Relaxed structures: Y2Ni6B

In Y2Ni6B, every Ni atom was replaced by Cu, Ir or Pt. Each began in the structure of Y2Ni6B, and the atoms and the lattice relaxed within its symmetry.

Y2Ni6B (Fm-3m), relaxed in vdW-DF2 (VASP):
{"group": "Fm-3m", "cell": {"a": 8.032}, "sites": [["B", "4a", 0, 0, 0], ["Ni", "24e", 0, 0, 0.2584], ["Y", "8c", 0.25, 0.25, 0.25]]}

Y2Ni6B (Fm-3m), relaxed in HSE06 (our DFT code):
{"group": "Fm-3m", "cell": {"a": 7.771}, "sites": [["B", "4a", 0, 0, 0], ["Ni", "24e", 0, 0, 0.2591], ["Y", "8c", 0.25, 0.25, 0.25]]}

Y2Ni6B (Fm-3m), relaxed in HSEsol (our DFT code):
{"group": "Fm-3m", "cell": {"a": 7.686}, "sites": [["B", "4a", 0, 0, 0], ["Ni", "24e", 0, 0, 0.2602], ["Y", "8c", 0.25, 0.25, 0.25]]}

Y2Cu6B (Fm-3m), unstable to distortion according to a learned potential, relaxed in PBEsol (our DFT code):
{"group": "Fm-3m", "cell": {"a": 8.045}, "sites": [["B", "4a", 0, 0, 0], ["Cu", "24e", 0, 0, 0.2654], ["Y", "8c", 0.25, 0.25, 0.25]]}

Y2Cu6B (Fm-3m), unstable to distortion according to a learned potential, relaxed in vdW-DF2 (VASP):
{"group": "Fm-3m", "cell": {"a": 8.403}, "sites": [["B", "4a", 0, 0, 0], ["Cu", "24e", 0, 0, 0.2614], ["Y", "8c", 0.25, 0.25, 0.25]]}

Y2Cu6B (Fm-3m), unstable to distortion according to a learned potential, relaxed in r2SCAN+rVV10 (our DFT code):
{"group": "Fm-3m", "cell": {"a": 8.076}, "sites": [["B", "4a", 0, 0, 0], ["Cu", "24e", 0, 0, 0.2657], ["Y", "8c", 0.25, 0.25, 0.25]]}

Y2Cu6B (Fm-3m), unstable to distortion according to a learned potential, relaxed in HSE06 (our DFT code):
{"group": "Fm-3m", "cell": {"a": 8.201}, "sites": [["B", "4a", 0, 0, 0], ["Cu", "24e", 0, 0, 0.2615], ["Y", "8c", 0.25, 0.25, 0.25]]}

Y2Cu6B (Fm-3m), unstable to distortion according to a learned potential, relaxed in HSEsol (our DFT code):
{"group": "Fm-3m", "cell": {"a": 8.098}, "sites": [["B", "4a", 0, 0, 0], ["Cu", "24e", 0, 0, 0.2633], ["Y", "8c", 0.25, 0.25, 0.25]]}

Y2Ir6B (Fm-3m), relaxed in vdW-DF2 (VASP):
{"group": "Fm-3m", "cell": {"a": 8.474}, "sites": [["B", "4a", 0, 0, 0], ["Ir", "24e", 0, 0, 0.2577], ["Y", "8c", 0.25, 0.25, 0.25]]}

Y2Ir6B (Fm-3m), relaxed in r2SCAN+rVV10 (our DFT code):
{"group": "Fm-3m", "cell": {"a": 8.177}, "sites": [["B", "4a", 0, 0, 0], ["Ir", "24e", 0, 0, 0.2587], ["Y", "8c", 0.25, 0.25, 0.25]]}

Y2Ir6B (Fm-3m), relaxed in HSEsol (our DFT code):
{"group": "Fm-3m", "cell": {"a": 8.109}, "sites": [["B", "4a", 0, 0, 0], ["Ir", "24e", 0, 0, 0.2583], ["Y", "8c", 0.25, 0.25, 0.25]]}

Y2Pt6B (Fm-3m), relaxed in vdW-DF2 (VASP):
{"group": "Fm-3m", "cell": {"a": 8.678}, "sites": [["B", "4a", 0, 0, 0], ["Pt", "24e", 0, 0, 0.255], ["Y", "8c", 0.25, 0.25, 0.25]]}

Y2Pt6B (Fm-3m), relaxed in r2SCAN+rVV10 (our DFT code):
{"group": "Fm-3m", "cell": {"a": 8.348}, "sites": [["B", "4a", 0, 0, 0], ["Pt", "24e", 0, 0, 0.257], ["Y", "8c", 0.25, 0.25, 0.25]]}

Y2Pt6B (Fm-3m), relaxed in HSEsol (our DFT code):
{"group": "Fm-3m", "cell": {"a": 8.294}, "sites": [["B", "4a", 0, 0, 0], ["Pt", "24e", 0, 0, 0.2567], ["Y", "8c", 0.25, 0.25, 0.25]]}

Y2Pt6B (Fm-3m), held on the lattice of Y2Ni6B, relaxed in r2SCAN (our DFT code):
{"group": "Fm-3m", "cell": {"a": 7.772}, "sites": [["B", "4a", 0, 0, 0], ["Pt", "24e", 0, 0, 0.2584], ["Y", "8c", 0.25, 0.25, 0.25]]}

Y2Pt6B (Fm-3m), held on the lattice of Y2Ni6B, relaxed in PBEsol (our DFT code):
{"group": "Fm-3m", "cell": {"a": 7.724}, "sites": [["B", "4a", 0, 0, 0], ["Pt", "24e", 0, 0, 0.2586], ["Y", "8c", 0.25, 0.25, 0.25]]}

Y2Pt6B (Fm-3m), held on the lattice of Y2Ni6B, relaxed in vdW-DF2 (VASP):
{"group": "Fm-3m", "cell": {"a": 8.031}, "sites": [["B", "4a", 0, 0, 0], ["Pt", "24e", 0, 0, 0.2577], ["Y", "8c", 0.25, 0.25, 0.25]]}

Y2Pt6B (Fm-3m), held on the lattice of Y2Ni6B, relaxed in r2SCAN+rVV10 (our DFT code):
{"group": "Fm-3m", "cell": {"a": 7.743}, "sites": [["B", "4a", 0, 0, 0], ["Pt", "24e", 0, 0, 0.2585], ["Y", "8c", 0.25, 0.25, 0.25]]}

Y2Pt6B (Fm-3m), held on the lattice of Y2Ni6B, relaxed in HSE06 (our DFT code):
{"group": "Fm-3m", "cell": {"a": 7.771}, "sites": [["B", "4a", 0, 0, 0], ["Pt", "24e", 0, 0, 0.2581], ["Y", "8c", 0.25, 0.25, 0.25]]}

Y2Pt6B (Fm-3m), held on the lattice of Y2Ni6B, relaxed in HSEsol (our DFT code):
{"group": "Fm-3m", "cell": {"a": 7.686}, "sites": [["B", "4a", 0, 0, 0], ["Pt", "24e", 0, 0, 0.2583], ["Y", "8c", 0.25, 0.25, 0.25]]}
